Relaxed crystal structures

SrRh2O4 (Pmmn), relaxed in r2SCAN:
{"group": "Pmmn", "origin": 2, "cell": {"a": 6.176, "b": 11.326, "c": 5.357}, "sites": [["Sr", "2a", 0.25, 0.25, 0.1433], ["Sr", "2b", 0.25, 0.75, 0.463], ["Rh", "4c", 0, 0, 0], ["Rh", "4e", 0.25, 0.0055, 0.502], ["O", "4e", 0.25, 0.0923, 0.8355], ["O", "4e", 0.25, 0.5861, 0.1706], ["O", "8g", 0.0039, 0.5939, 0.6658]]}

SrBi2O6 (P42/mnm), no spin, relaxed in r2SCAN:
{"group": "P4_2/mnm", "cell": {"a": 5.133, "c": 10.278}, "sites": [["Sr", "2a", 0, 0, 0], ["Bi", "4e", 0, 0, 0.3326], ["O", "4f", 0.3256, 0.3256, 0], ["O", "8j", 0.2907, 0.2907, 0.3137]]}

Sr2SiO4 (P21/c), relaxed in r2SCAN:
{"group": "P2_1/c", "cell": {"a": 5.672, "b": 7.089, "c": 11.007, "beta": 117.84}, "sites": [["Sr", "4e", 0.0296, 0.0004, 0.3026], ["Sr", "4e", 0.3135, 0.1579, 0.0767], ["Si", "4e", 0.3394, 0.7212, 0.0812], ["O", "4e", 0.155, 0.6773, 0.6411], ["O", "4e", 0.2428, 0.6817, 0.4291], ["O", "4e", 0.2908, 0.0042, 0.5699], ["O", "4e", 0.3459, 0.2307, 0.8222]]}
